Relaxed structures from a DFT study of an adlayer of NH on Al-terminated γ-TiAl(110)

They can include metastable forms and reference structures, such as a clean host or a free molecule. Learned potentials proposed many of the starting structures, and made any amorphous part.

A slab (Al48H15N15Ti36), relaxed in rev-vdW-DF2 with the first 48 atoms held:
114
Lattice="12.1905 0 0 -4.0635 11.2331 0 0 0 25" pbc="T T F"
Al 0 1.404 6
Al 4.064 1.404 6
Al 8.127 1.404 6
Al 0 4.212 6
Al 4.064 4.212 6
Al 8.127 4.212 6
Al 0 7.021 6
Al 4.064 7.021 6
Al 8.127 7.021 6
Al 0 9.829 6
Al 4.064 9.829 6
Al 8.127 9.829 6
Ti 2.032 0 7.404
Ti 6.095 0 7.404
Ti 10.159 0 7.404
Ti 2.032 2.808 7.404
Ti 6.095 2.808 7.404
Ti 10.159 2.808 7.404
Ti -2.032 5.617 7.404
Ti 2.032 5.617 7.404
Ti 6.095 5.617 7.404
Ti -2.032 8.425 7.404
Ti 2.032 8.425 7.404
Ti 6.095 8.425 7.404
Al 0 1.404 8.808
Al 4.064 1.404 8.808
Al 8.127 1.404 8.808
Al 0 4.212 8.808
Al 4.064 4.212 8.808
Al 8.127 4.212 8.808
Al 0 7.021 8.808
Al 4.064 7.021 8.808
Al 8.127 7.021 8.808
Al 0 9.829 8.808
Al 4.064 9.829 8.808
Al 8.127 9.829 8.808
Ti 2.032 0 10.212
Ti 6.095 0 10.212
Ti 10.159 0 10.212
Ti 2.032 2.808 10.212
Ti 6.095 2.808 10.212
Ti 10.159 2.808 10.212
Ti -2.032 5.617 10.212
Ti 2.032 5.617 10.212
Ti 6.095 5.617 10.212
Ti -2.032 8.425 10.212
Ti 2.032 8.425 10.212
Ti 6.095 8.425 10.212
Al -0.004 1.345 11.631
Al 4.05 1.472 11.574
Al -0.004 4.23 11.634
Al 4.054 4.195 11.63
Al 4.05 7.047 11.599
Al 0.015 9.789 11.553
Al 8.128 1.423 11.678
Al 8.121 4.215 11.715
Al 0.008 6.999 11.651
Al 8.156 7.01 11.688
Al 8.124 9.811 11.675
Al 4.068 9.887 11.652
Ti 5.898 0.063 12.914
Ti 2.014 2.765 12.941
Ti 2.06 5.63 12.938
Ti 2.035 8.497 12.932
Ti -1.878 11.201 12.923
Ti 10.33 2.796 13.004
Ti 5.922 5.623 13.004
Ti 5.932 8.448 13.072
Ti -1.767 8.459 13.149
Ti 5.888 2.762 13.438
Ti -1.96 5.667 13.41
Ti 6.141 11.175 13.366
Al 8.1 1.502 14.254
Al 8.085 4.28 14.322
Al 7.997 7.164 14.292
Al 8.361 9.639 14.307
Al 0.065 1.307 14.386
Al 0.103 4.125 14.403
Al 3.894 4.26 14.415
Al 0.22 7.037 14.449
Al 4.019 7.038 14.396
Al 3.934 9.892 14.424
N 1.939 1.326 14.569
N 2 4.195 14.586
N 2.12 7.074 14.609
N 2.058 9.976 14.564
Al 0.108 9.969 14.78
Al 3.864 1.184 14.853
N -0.955 2.725 14.975
N 5.001 5.606 14.989
N 4.943 8.489 15.01
N 8.865 0.112 15.099
N -0.653 5.598 15.139
N 8.822 5.743 15.135
N -0.807 8.413 15.054
N 7.463 11.019 15.097
N 4.648 2.786 15.158
N 7.337 2.871 15.178
H 1.89 1.272 15.608
H 1.999 4.197 15.625
H 2.126 7.112 15.648
H 2.015 10.269 15.565
H 10.658 2.746 15.82
H 5.583 5.592 15.831
H 5.548 8.47 15.832
H -1.399 8.363 15.885
H 9.268 0.117 16.036
H 7.011 10.991 16.012
H 6.977 2.78 16.13
H 5.138 2.862 16.052
H -1.113 5.611 16.052
H 9.227 5.763 16.073
N 0.06 11.17 16.162
H -0.452 11.075 17.04

A slab (Al48H15N15Ti36), relaxed in rev-vdW-DF2 with the first 48 atoms held:
114
Lattice="12.1905 0 0 -4.0635 11.2331 0 0 0 25" pbc="T T F"
Al 0 1.404 6
Al 4.064 1.404 6
Al 8.127 1.404 6
Al 0 4.212 6
Al 4.064 4.212 6
Al 8.127 4.212 6
Al 0 7.021 6
Al 4.064 7.021 6
Al 8.127 7.021 6
Al 0 9.829 6
Al 4.064 9.829 6
Al 8.127 9.829 6
Ti 2.032 0 7.404
Ti 6.095 0 7.404
Ti 10.159 0 7.404
Ti 2.032 2.808 7.404
Ti 6.095 2.808 7.404
Ti 10.159 2.808 7.404
Ti -2.032 5.617 7.404
Ti 2.032 5.617 7.404
Ti 6.095 5.617 7.404
Ti -2.032 8.425 7.404
Ti 2.032 8.425 7.404
Ti 6.095 8.425 7.404
Al 0 1.404 8.808
Al 4.064 1.404 8.808
Al 8.127 1.404 8.808
Al 0 4.212 8.808
Al 4.064 4.212 8.808
Al 8.127 4.212 8.808
Al 0 7.021 8.808
Al 4.064 7.021 8.808
Al 8.127 7.021 8.808
Al 0 9.829 8.808
Al 4.064 9.829 8.808
Al 8.127 9.829 8.808
Ti 2.032 0 10.212
Ti 6.095 0 10.212
Ti 10.159 0 10.212
Ti 2.032 2.808 10.212
Ti 6.095 2.808 10.212
Ti 10.159 2.808 10.212
Ti -2.032 5.617 10.212
Ti 2.032 5.617 10.212
Ti 6.095 5.617 10.212
Ti -2.032 8.425 10.212
Ti 2.032 8.425 10.212
Ti 6.095 8.425 10.212
Al 0.012 1.369 11.581
Al 4.054 1.442 11.604
Al 4.055 4.179 11.634
Al 0.003 4.259 11.629
Al 4.053 7.026 11.594
Al 0 9.782 11.631
Al 4.065 9.875 11.607
Al 8.118 1.446 11.657
Al 8.118 4.23 11.7
Al -0.019 7.04 11.71
Al 8.165 7.018 11.719
Al 8.159 9.782 11.655
Ti 6.003 0.053 12.914
Ti 1.98 2.752 12.931
Ti 2.059 5.643 12.935
Ti 2.099 8.506 12.945
Ti -1.917 11.205 12.947
Ti 10.129 0.002 13.018
Ti 10.352 2.836 12.958
Ti 5.906 5.58 13.031
Ti 5.918 8.434 13.004
Ti -1.936 5.659 13.408
Ti 5.896 2.733 13.453
Ti -1.9 8.513 13.481
Al 0.001 1.202 14.321
Al 8.259 1.505 14.257
Al 8.125 4.183 14.286
Al 7.943 9.919 14.271
Al 0.085 4.072 14.433
Al 3.886 4.229 14.409
Al 0.255 7.009 14.45
Al 4.056 7.044 14.424
Al 7.957 7.095 14.364
Al 4.095 9.932 14.437
N 1.911 1.37 14.565
N 1.991 4.211 14.571
N 2.161 7.087 14.612
N 2.212 10.036 14.596
Al 0.27 9.978 14.799
Al 3.823 1.172 14.853
N -0.929 2.637 15.009
N 4.98 5.572 15.006
N 5.004 8.469 15.033
N 9.096 0.13 15.063
N 7.314 2.79 15.141
N 8.814 5.646 15.109
N 8.861 8.559 15.091
N 4.641 2.757 15.154
N -0.639 5.579 15.154
N -0.627 8.436 15.166
H 1.82 1.53 15.587
H 1.991 4.295 15.607
H 2.15 7.162 15.648
H 2.173 10.314 15.6
H 10.659 2.628 15.835
H 5.56 5.537 15.847
H 9.694 0.109 15.885
H 5.606 8.472 15.859
H -2.961 8.575 16.045
H 6.97 2.695 16.098
H 5.112 2.823 16.059
H -1.111 5.607 16.061
H 9.215 5.662 16.05
H -1.058 8.373 16.095
N 0.107 11.189 16.165
H -0.494 11.021 16.974

A slab (Al48H15N15Ti36), relaxed in rev-vdW-DF2 with the first 48 atoms held:
114
Lattice="12.1905 0 0 -4.0635 11.2331 0 0 0 25" pbc="T T F"
Al 0 1.404 6
Al 4.064 1.404 6
Al 8.127 1.404 6
Al 0 4.212 6
Al 4.064 4.212 6
Al 8.127 4.212 6
Al 0 7.021 6
Al 4.064 7.021 6
Al 8.127 7.021 6
Al 0 9.829 6
Al 4.064 9.829 6
Al 8.127 9.829 6
Ti 2.032 0 7.404
Ti 6.095 0 7.404
Ti 10.159 0 7.404
Ti 2.032 2.808 7.404
Ti 6.095 2.808 7.404
Ti 10.159 2.808 7.404
Ti -2.032 5.617 7.404
Ti 2.032 5.617 7.404
Ti 6.095 5.617 7.404
Ti -2.032 8.425 7.404
Ti 2.032 8.425 7.404
Ti 6.095 8.425 7.404
Al 0 1.404 8.808
Al 4.064 1.404 8.808
Al 8.127 1.404 8.808
Al 0 4.212 8.808
Al 4.064 4.212 8.808
Al 8.127 4.212 8.808
Al 0 7.021 8.808
Al 4.064 7.021 8.808
Al 8.127 7.021 8.808
Al 0 9.829 8.808
Al 4.064 9.829 8.808
Al 8.127 9.829 8.808
Ti 2.032 0 10.212
Ti 6.095 0 10.212
Ti 10.159 0 10.212
Ti 2.032 2.808 10.212
Ti 6.095 2.808 10.212
Ti 10.159 2.808 10.212
Ti -2.032 5.617 10.212
Ti 2.032 5.617 10.212
Ti 6.095 5.617 10.212
Ti -2.032 8.425 10.212
Ti 2.032 8.425 10.212
Ti 6.095 8.425 10.212
Al 4.06 1.401 11.537
Al 4.049 4.204 11.574
Al 4.058 7.025 11.594
Al 0 9.773 11.61
Al 4.08 9.874 11.62
Al -0.035 1.376 11.661
Al 8.151 1.427 11.687
Al 0.01 4.215 11.667
Al 8.153 4.239 11.719
Al -0.005 7.014 11.708
Al 8.169 7.024 11.707
Al 8.111 9.805 11.668
Ti 5.996 0.028 12.878
Ti 2.08 2.703 12.948
Ti 6.024 2.783 12.884
Ti 2.071 8.463 12.93
Ti -1.938 11.188 12.89
Ti 2.114 5.581 12.953
Ti 5.893 5.588 13.037
Ti 5.904 8.416 13.034
Ti 10.276 2.822 13.067
Ti 10.084 0.044 13.346
Ti -1.925 5.625 13.379
Ti -1.837 8.469 13.469
Al 8.1 9.758 14.247
Al 7.966 6.977 14.331
N 1.862 1.215 14.438
Al 4.081 4.007 14.395
Al 0.188 4.161 14.411
Al 3.966 9.868 14.375
Al 0.037 1.341 14.5
Al 4.076 6.971 14.484
Al 0.275 7.103 14.485
N 2.085 9.903 14.516
N 2.105 4.155 14.576
N 2.176 7.03 14.599
Al 7.605 1.582 14.731
Al 7.618 4.155 14.695
Al 0.128 10.23 14.739
Al 4.825 1.606 14.905
N 8.747 0.196 15.015
N -0.975 2.814 14.958
N 8.884 5.472 14.96
N 4.965 8.484 15.03
N -0.588 5.645 15.148
N 8.926 8.373 15.09
N 7.306 11.111 15.139
N 4.867 5.479 15.162
N -0.561 8.581 15.192
H 2.4 1.145 15.315
H 2.164 4.287 15.604
H 2.163 7 15.64
H 2.066 9.89 15.555
H 10.61 2.884 15.782
H 9.187 0.16 15.94
H 9.291 5.533 15.901
H 5.555 8.509 15.865
N 4.287 0.302 16.041
N 7.67 2.886 16.01
H 5.445 5.426 16.002
H -1.053 5.623 16.06
H -2.926 8.408 16.055
H -1.035 8.498 16.097
H 6.874 11.054 16.062
H 8.263 2.897 16.845
H 3.89 0.355 16.977

A slab (Al48H18N18Ti36), relaxed in rev-vdW-DF2 with the first 48 atoms held:
120
Lattice="12.1905 0 0 -4.0635 11.2331 0 0 0 25" pbc="T T F"
Al 0 1.404 6
Al 4.064 1.404 6
Al 8.127 1.404 6
Al 0 4.212 6
Al 4.064 4.212 6
Al 8.127 4.212 6
Al 0 7.021 6
Al 4.064 7.021 6
Al 8.127 7.021 6
Al 0 9.829 6
Al 4.064 9.829 6
Al 8.127 9.829 6
Ti 2.032 0 7.404
Ti 6.095 0 7.404
Ti 10.159 0 7.404
Ti 2.032 2.808 7.404
Ti 6.095 2.808 7.404
Ti 10.159 2.808 7.404
Ti -2.032 5.617 7.404
Ti 2.032 5.617 7.404
Ti 6.095 5.617 7.404
Ti -2.032 8.425 7.404
Ti 2.032 8.425 7.404
Ti 6.095 8.425 7.404
Al 0 1.404 8.808
Al 4.064 1.404 8.808
Al 8.127 1.404 8.808
Al 0 4.212 8.808
Al 4.064 4.212 8.808
Al 8.127 4.212 8.808
Al 0 7.021 8.808
Al 4.064 7.021 8.808
Al 8.127 7.021 8.808
Al 0 9.829 8.808
Al 4.064 9.829 8.808
Al 8.127 9.829 8.808
Ti 2.032 0 10.212
Ti 6.095 0 10.212
Ti 10.159 0 10.212
Ti 2.032 2.808 10.212
Ti 6.095 2.808 10.212
Ti 10.159 2.808 10.212
Ti -2.032 5.617 10.212
Ti 2.032 5.617 10.212
Ti 6.095 5.617 10.212
Ti -2.032 8.425 10.212
Ti 2.032 8.425 10.212
Ti 6.095 8.425 10.212
Al 8.115 1.445 11.541
Al 8.11 4.256 11.515
Al 4.068 9.82 11.518
Al 4.077 6.923 11.604
Al 0.013 7.021 11.631
Al 8.117 7.105 11.601
Al 0.015 1.413 11.725
Al 4.024 1.405 11.705
Al 0.07 4.214 11.715
Al -0.047 9.826 11.704
Al 8.142 9.848 11.715
Al 4.061 4.184 11.761
Ti 10.039 5.664 12.849
Ti 6.221 5.639 12.93
Ti 2.194 8.38 12.875
Ti 5.959 8.423 12.938
Ti 9.931 0.036 13.015
Ti 6.306 2.907 13.014
Ti 9.967 2.898 12.973
Ti 2.217 11.21 12.992
Ti 2.002 2.823 13.43
Ti -2.056 11.204 13.412
Ti 2.204 5.687 13.486
Ti -2.165 8.334 13.456
Al 0.043 7.03 14.198
Al -0.209 1.38 14.406
Al 4.193 1.392 14.366
N 10.236 4.424 14.401
Al 0.125 9.745 14.399
Al 7.934 9.717 14.439
N 6.053 1.452 14.487
Al -0.126 4.31 14.495
N 1.985 9.688 14.501
N 6.091 9.825 14.498
Al 8.112 1.394 14.594
N 10.115 1.528 14.559
Al 4.267 4.221 14.553
N 6.164 7.043 14.551
Al 4.029 9.89 14.554
N 6.113 4.222 14.779
Al 8.116 6.566 14.77
Al 4.267 7.333 14.843
H 6.128 5.25 15.008
N 0.66 2.804 15.121
N 3.315 2.803 15.122
N 0.837 5.708 15.145
N -0.786 8.338 15.118
N -3.389 11.172 15.094
N -0.713 11.195 15.091
N 3.473 5.735 15.199
N 8.756 8.251 15.159
H 9.739 4.518 15.3
H 6.154 1.463 15.522
H 6.298 7.391 15.522
H 2.138 9.5 15.505
H 5.912 9.652 15.511
H 10.06 1.711 15.575
H 1.105 2.772 16.041
Al 7.483 3.839 15.954
N 4.19 8.738 16.037
H -2.956 11.194 16.02
H -1.134 11.194 16.022
H 2.904 2.734 16.057
H 2.976 5.653 16.09
H 1.155 5.828 16.108
H -1.123 8.261 16.079
H -2.952 8.364 16.054
N 7.895 2.14 16.331
N 8.143 5.468 16.284
H 3.595 8.742 16.868
H 8.52 1.909 17.105
H 8.759 5.712 17.058

A slab (Al48H18N18Ti36), relaxed in rev-vdW-DF2 with the first 48 atoms held:
120
Lattice="12.1905 0 0 -4.0635 11.2331 0 0 0 25" pbc="T T F"
Al 0 1.404 6
Al 4.064 1.404 6
Al 8.127 1.404 6
Al 0 4.212 6
Al 4.064 4.212 6
Al 8.127 4.212 6
Al 0 7.021 6
Al 4.064 7.021 6
Al 8.127 7.021 6
Al 0 9.829 6
Al 4.064 9.829 6
Al 8.127 9.829 6
Ti 2.032 0 7.404
Ti 6.095 0 7.404
Ti 10.159 0 7.404
Ti 2.032 2.808 7.404
Ti 6.095 2.808 7.404
Ti 10.159 2.808 7.404
Ti -2.032 5.617 7.404
Ti 2.032 5.617 7.404
Ti 6.095 5.617 7.404
Ti -2.032 8.425 7.404
Ti 2.032 8.425 7.404
Ti 6.095 8.425 7.404
Al 0 1.404 8.808
Al 4.064 1.404 8.808
Al 8.127 1.404 8.808
Al 0 4.212 8.808
Al 4.064 4.212 8.808
Al 8.127 4.212 8.808
Al 0 7.021 8.808
Al 4.064 7.021 8.808
Al 8.127 7.021 8.808
Al 0 9.829 8.808
Al 4.064 9.829 8.808
Al 8.127 9.829 8.808
Ti 2.032 0 10.212
Ti 6.095 0 10.212
Ti 10.159 0 10.212
Ti 2.032 2.808 10.212
Ti 6.095 2.808 10.212
Ti 10.159 2.808 10.212
Ti -2.032 5.617 10.212
Ti 2.032 5.617 10.212
Ti 6.095 5.617 10.212
Ti -2.032 8.425 10.212
Ti 2.032 8.425 10.212
Ti 6.095 8.425 10.212
Al 4.071 1.414 11.518
Al 4.057 4.225 11.503
Al 4.041 7.088 11.516
Al 0.013 9.786 11.568
Al -0.031 1.387 11.707
Al 8.153 1.43 11.717
Al -0.011 4.208 11.706
Al 8.18 4.232 11.682
Al 0.019 6.977 11.69
Al 8.059 9.808 11.723
Al 4.066 9.883 11.651
Al 8.152 7.06 11.769
Ti 2.198 0 12.94
Ti 5.937 5.641 12.862
Ti 2.053 8.448 12.924
Ti 5.923 0.031 12.964
Ti 2.245 2.827 13.006
Ti 5.902 2.861 13.01
Ti 2.272 5.659 12.991
Ti 5.847 8.344 13.086
Ti -1.726 8.517 13.241
Ti 10.183 2.82 13.399
Ti -1.998 5.698 13.399
Ti 6.028 11.206 13.425
Al 0.167 1.285 14.379
Al 7.953 1.46 14.43
Al 0.184 4.21 14.382
Al 8.028 4.293 14.351
Al 3.92 9.729 14.408
N -2.532 9.955 14.387
N 2.029 1.408 14.514
N 6.102 1.417 14.518
N 2.044 4.26 14.525
N 6.177 4.357 14.484
Al 0.264 7.048 14.46
Al 4.059 1.453 14.582
Al 4.093 4.16 14.599
N 2.167 7.099 14.569
N 2.038 9.84 14.551
Al 7.471 7.008 14.789
Al 7.89 9.551 14.788
Al 4.111 6.714 14.861
Al 0.168 10.104 14.88
N -0.665 2.763 15.049
N 8.847 5.809 15.005
N 8.871 2.877 15.102
N -0.677 5.634 15.099
N 4.86 8.355 15.108
N 4.673 11.216 15.103
N 7.271 11.224 15.135
N -0.571 8.471 15.194
H -2.174 10.222 15.321
H 5.956 1.208 15.527
H 2.117 1.34 15.544
H 2.147 4.422 15.543
H 5.961 4.557 15.487
H 2.14 7.356 15.577
H 2.146 9.95 15.583
H 9.269 5.777 15.939
H -1.272 8.34 15.927
H 5.56 8.455 15.864
H 10.872 0.205 16.018
H 11.096 2.756 15.976
H 9.286 2.893 16.037
H -1.08 5.646 16.039
H 5.081 11.154 16.037
N 4.158 0.283 16.051
N 4.264 5.32 16.06
N 7.577 8.286 16.085
H 3.592 0.316 16.9
H 8.217 8.183 16.878
H 3.805 5.265 16.971

A slab (Al48H18N18Ti36), relaxed in rev-vdW-DF2 with the first 48 atoms held:
120
Lattice="12.1905 0 0 -4.0635 11.2331 0 0 0 25" pbc="T T F"
Al 0 1.404 6
Al 4.064 1.404 6
Al 8.127 1.404 6
Al 0 4.212 6
Al 4.064 4.212 6
Al 8.127 4.212 6
Al 0 7.021 6
Al 4.064 7.021 6
Al 8.127 7.021 6
Al 0 9.829 6
Al 4.064 9.829 6
Al 8.127 9.829 6
Ti 2.032 0 7.404
Ti 6.095 0 7.404
Ti 10.159 0 7.404
Ti 2.032 2.808 7.404
Ti 6.095 2.808 7.404
Ti 10.159 2.808 7.404
Ti -2.032 5.617 7.404
Ti 2.032 5.617 7.404
Ti 6.095 5.617 7.404
Ti -2.032 8.425 7.404
Ti 2.032 8.425 7.404
Ti 6.095 8.425 7.404
Al 0 1.404 8.808
Al 4.064 1.404 8.808
Al 8.127 1.404 8.808
Al 0 4.212 8.808
Al 4.064 4.212 8.808
Al 8.127 4.212 8.808
Al 0 7.021 8.808
Al 4.064 7.021 8.808
Al 8.127 7.021 8.808
Al 0 9.829 8.808
Al 4.064 9.829 8.808
Al 8.127 9.829 8.808
Ti 2.032 0 10.212
Ti 6.095 0 10.212
Ti 10.159 0 10.212
Ti 2.032 2.808 10.212
Ti 6.095 2.808 10.212
Ti 10.159 2.808 10.212
Ti -2.032 5.617 10.212
Ti 2.032 5.617 10.212
Ti 6.095 5.617 10.212
Ti -2.032 8.425 10.212
Ti 2.032 8.425 10.212
Ti 6.095 8.425 10.212
Al 8.134 1.466 11.547
Al 4.071 9.841 11.52
Al 8.13 4.276 11.572
Al 4.05 6.956 11.589
Al 0.017 1.392 11.689
Al 4.021 1.392 11.662
Al 0.06 4.231 11.673
Al 4.049 4.195 11.686
Al 8.134 7.05 11.67
Al -0.001 7.055 11.66
Al -0.046 9.834 11.716
Al 8.141 9.815 11.73
Ti 10.067 2.846 12.94
Ti -1.99 5.629 12.9
Ti 6.107 5.604 12.941
Ti 2.178 8.478 12.929
Ti 6.285 0.079 12.988
Ti 6.28 2.929 13.004
Ti 5.916 8.377 12.957
Ti 5.881 11.223 13.032
Ti 1.951 2.86 13.165
Ti 2.231 5.704 13.245
Ti -2.051 11.207 13.388
Ti -2.1 8.338 13.5
Al 4.113 1.55 14.32
Al -0.112 1.429 14.382
N 10.3 4.284 14.38
N 1.616 7.261 14.393
Al 7.925 9.714 14.44
Al 0.132 9.84 14.411
N 6.027 1.489 14.458
N 10.203 1.476 14.548
N 6.072 9.768 14.523
N 1.999 9.913 14.513
Al 8.158 1.42 14.556
Al 4.051 4.03 14.562
N 6.084 6.986 14.575
Al 4.022 9.85 14.554
Al 8.064 6.55 14.699
N 5.946 4.195 14.764
Al -0.141 6.853 14.852
Al 4.182 7.191 14.893
Al -0.141 4.295 14.964
H 5.93 5.211 15.027
N 3.351 0.098 15.088
N 0.913 2.812 15.064
N 8.718 8.218 15.13
N -3.385 11.168 15.078
H 9.666 4.414 15.185
N 3.367 5.567 15.236
N -0.842 8.502 15.186
H 1.963 7.534 15.33
H 6.113 1.442 15.49
H 6.249 7.34 15.536
H 5.901 9.577 15.532
H 2.097 9.844 15.542
H 10.115 1.583 15.572
H 1.479 2.668 15.902
Al 7.386 3.821 15.868
H 2.613 5.55 15.927
H 2.93 0.078 16.018
N 4.099 8.653 16.007
H -2.95 11.189 16.005
H 9.126 8.261 16.069
H -1.301 8.682 16.08
N 8.124 5.419 16.17
N -0.123 5.604 16.2
N 7.897 2.147 16.274
H 8.899 5.556 16.823
H 0.573 5.704 16.942
H 3.533 8.692 16.856
H 8.574 2.022 17.03

A slab (Al48H21N21Ti36), relaxed in rev-vdW-DF2 with the first 48 atoms held:
126
Lattice="12.1905 0 0 -4.0635 11.2331 0 0 0 25" pbc="T T F"
Al 0 1.404 6
Al 4.064 1.404 6
Al 8.127 1.404 6
Al 0 4.212 6
Al 4.064 4.212 6
Al 8.127 4.212 6
Al 0 7.021 6
Al 4.064 7.021 6
Al 8.127 7.021 6
Al 0 9.829 6
Al 4.064 9.829 6
Al 8.127 9.829 6
Ti 2.032 0 7.404
Ti 6.095 0 7.404
Ti 10.159 0 7.404
Ti 2.032 2.808 7.404
Ti 6.095 2.808 7.404
Ti 10.159 2.808 7.404
Ti -2.032 5.617 7.404
Ti 2.032 5.617 7.404
Ti 6.095 5.617 7.404
Ti -2.032 8.425 7.404
Ti 2.032 8.425 7.404
Ti 6.095 8.425 7.404
Al 0 1.404 8.808
Al 4.064 1.404 8.808
Al 8.127 1.404 8.808
Al 0 4.212 8.808
Al 4.064 4.212 8.808
Al 8.127 4.212 8.808
Al 0 7.021 8.808
Al 4.064 7.021 8.808
Al 8.127 7.021 8.808
Al 0 9.829 8.808
Al 4.064 9.829 8.808
Al 8.127 9.829 8.808
Ti 2.032 0 10.212
Ti 6.095 0 10.212
Ti 10.159 0 10.212
Ti 2.032 2.808 10.212
Ti 6.095 2.808 10.212
Ti 10.159 2.808 10.212
Ti -2.032 5.617 10.212
Ti 2.032 5.617 10.212
Ti 6.095 5.617 10.212
Ti -2.032 8.425 10.212
Ti 2.032 8.425 10.212
Ti 6.095 8.425 10.212
Al 8.119 1.459 11.56
Al -0.022 4.233 11.619
Al 4.08 4.183 11.577
Al 8.139 4.206 11.585
Al -0.02 7.028 11.57
Al 4.066 6.968 11.606
Al 4.052 9.812 11.55
Al 0.012 1.367 11.659
Al 4.005 1.418 11.712
Al 8.184 7.057 11.675
Al 8.197 9.817 11.707
Al -0.055 9.803 11.768
Ti 6.234 0.069 12.926
Ti 10.117 2.786 12.928
Ti 2.022 5.686 12.865
Ti 9.966 0.035 12.987
Ti 1.867 2.888 13.01
Ti 6.186 5.645 12.953
Ti 5.966 8.43 12.989
Ti 10.135 5.44 13.077
Ti 2.087 8.399 13.073
Ti -1.937 8.143 13.295
Ti 2.086 0.038 13.428
Ti 6.761 2.895 13.652
N 3.021 4.27 13.976
N 5.756 1.381 14.39
Al -0.007 1.565 14.387
Al 8.082 9.769 14.375
N 5.843 4.39 14.538
N 1.861 6.914 14.51
Al 4.091 7.144 14.504
N 6.187 7.053 14.48
Al 4.042 9.808 14.518
N 6.208 9.837 14.466
N 2.033 9.908 14.463
H 2.185 4.208 14.617
N -1.078 6.539 14.564
N 10.308 1.315 14.707
Al 3.935 1.757 14.724
Al 0.15 9.765 14.718
N 10.279 4.011 14.791
Al 8.032 6.848 14.79
H 10.321 2.987 15.034
N 9.04 8.369 15.039
N 0.697 0.04 15.079
N 3.295 0.072 15.083
N 0.784 3.068 15.06
Al 8.494 1.093 15.169
H 6.01 1.015 15.324
Al -0.242 4.602 15.315
H 6.364 4.793 15.345
H 2.371 6.415 15.288
H -1.77 6.48 15.342
H 10.61 0.754 15.526
Al 8.652 4.313 15.532
Al 4.19 4.427 15.475
H 5.925 6.848 15.472
H 6.013 9.904 15.485
H 2.135 10.012 15.492
N 7.777 2.724 15.591
Al 0.358 7.118 15.716
H 1.506 2.896 15.785
H -2.6 8.438 15.9
H 1.103 0.042 16.017
H -1.204 11.228 16.007
N 4.093 6.148 16.066
N 4.222 10.796 16.109
H 6.982 2.711 16.24
N 3.75 2.835 16.207
N 8.1 5.798 16.299
N 0.144 8.809 16.267
N 0.285 5.601 16.71
H 3.704 6.474 16.949
H 3.691 10.657 16.969
H 4.008 2.472 17.125
H -0.458 9.038 17.058
H 8.314 6.14 17.234
H 0.907 5.275 17.447

A slab (Al48H21N21Ti36), relaxed in rev-vdW-DF2 with the first 48 atoms held:
126
Lattice="12.1905 0 0 -4.0635 11.2331 0 0 0 25" pbc="T T F"
Al 0 1.404 6
Al 4.064 1.404 6
Al 8.127 1.404 6
Al 0 4.212 6
Al 4.064 4.212 6
Al 8.127 4.212 6
Al 0 7.021 6
Al 4.064 7.021 6
Al 8.127 7.021 6
Al 0 9.829 6
Al 4.064 9.829 6
Al 8.127 9.829 6
Ti 2.032 0 7.404
Ti 6.095 0 7.404
Ti 10.159 0 7.404
Ti 2.032 2.808 7.404
Ti 6.095 2.808 7.404
Ti 10.159 2.808 7.404
Ti -2.032 5.617 7.404
Ti 2.032 5.617 7.404
Ti 6.095 5.617 7.404
Ti -2.032 8.425 7.404
Ti 2.032 8.425 7.404
Ti 6.095 8.425 7.404
Al 0 1.404 8.808
Al 4.064 1.404 8.808
Al 8.127 1.404 8.808
Al 0 4.212 8.808
Al 4.064 4.212 8.808
Al 8.127 4.212 8.808
Al 0 7.021 8.808
Al 4.064 7.021 8.808
Al 8.127 7.021 8.808
Al 0 9.829 8.808
Al 4.064 9.829 8.808
Al 8.127 9.829 8.808
Ti 2.032 0 10.212
Ti 6.095 0 10.212
Ti 10.159 0 10.212
Ti 2.032 2.808 10.212
Ti 6.095 2.808 10.212
Ti 10.159 2.808 10.212
Ti -2.032 5.617 10.212
Ti 2.032 5.617 10.212
Ti 6.095 5.617 10.212
Ti -2.032 8.425 10.212
Ti 2.032 8.425 10.212
Ti 6.095 8.425 10.212
Al 0.036 1.379 11.611
Al 4.08 1.418 11.616
Al 0.028 4.218 11.609
Al 4.073 4.16 11.572
Al 4.04 7.006 11.594
Al -0.007 7.052 11.566
Al -0.001 9.823 11.593
Al 4.004 9.878 11.636
Al 8.087 4.179 11.673
Al 8.166 7.037 11.664
Al 8.175 9.811 11.679
Al 8.043 1.403 11.761
Ti -1.928 5.612 12.922
Ti 2.031 5.58 12.883
Ti 5.974 5.646 12.917
Ti 10.23 2.775 12.992
Ti 6.105 8.43 12.959
Ti -1.922 11.225 12.964
Ti 6.161 11.213 12.958
Ti 1.991 8.352 13.115
Ti 2.037 2.775 13.24
Ti 6.048 2.905 13.44
Ti 1.917 11.218 13.386
Ti -2.131 8.409 13.485
Al 4.12 9.727 14.296
Al -0.054 4.149 14.449
N 2.407 4.264 14.438
Al 8.277 4.369 14.442
N -1.33 6.863 14.438
N 1.709 6.88 14.424
Al 0 1.432 14.523
N 5.211 1.434 14.522
N 10.12 1.363 14.524
N 10.165 4.189 14.486
N 5.395 4.451 14.482
Al 7.959 6.867 14.474
Al 4.089 7.094 14.467
N 6.083 7.064 14.468
N 1.303 9.638 14.465
N -1.532 9.968 14.509
N 2.203 1.392 14.594
Al 8.239 1.415 14.578
N 6.032 9.849 14.565
Al 7.9 9.929 14.863
N 7.475 2.937 15.237
H -1.952 6.612 15.233
H 1.969 9.27 15.184
N 3.418 11.124 15.233
H 5.871 1.38 15.321
H 1.782 4.509 15.291
H 6.036 4.715 15.256
H 2.298 6.575 15.256
N 8.698 8.329 15.283
H -2.127 10.303 15.293
H 1.777 0.856 15.38
H 10.301 1.15 15.526
H 10.276 4.288 15.514
H 5.933 6.978 15.495
Al 3.898 4.493 15.645
Al 0.186 6.775 15.587
H 5.857 10.023 15.575
Al 3.774 1.549 15.782
Al -0.101 9.741 15.765
N 0.003 0.181 15.909
N 0.285 4.995 16.047
H 6.903 2.988 16.087
N 3.907 6.268 16.096
H -2.854 8.292 16.086
H 2.847 11.044 16.079
N 3.787 0.016 16.734
N 3.954 3.078 16.729
N 0.005 8.178 16.684
H 0.543 0.214 16.776
H 0.194 4.574 16.97
H 3.566 6.701 16.953
H 3.93 0.033 17.742
H 3.744 3.085 17.724
H 0.116 8.175 17.694
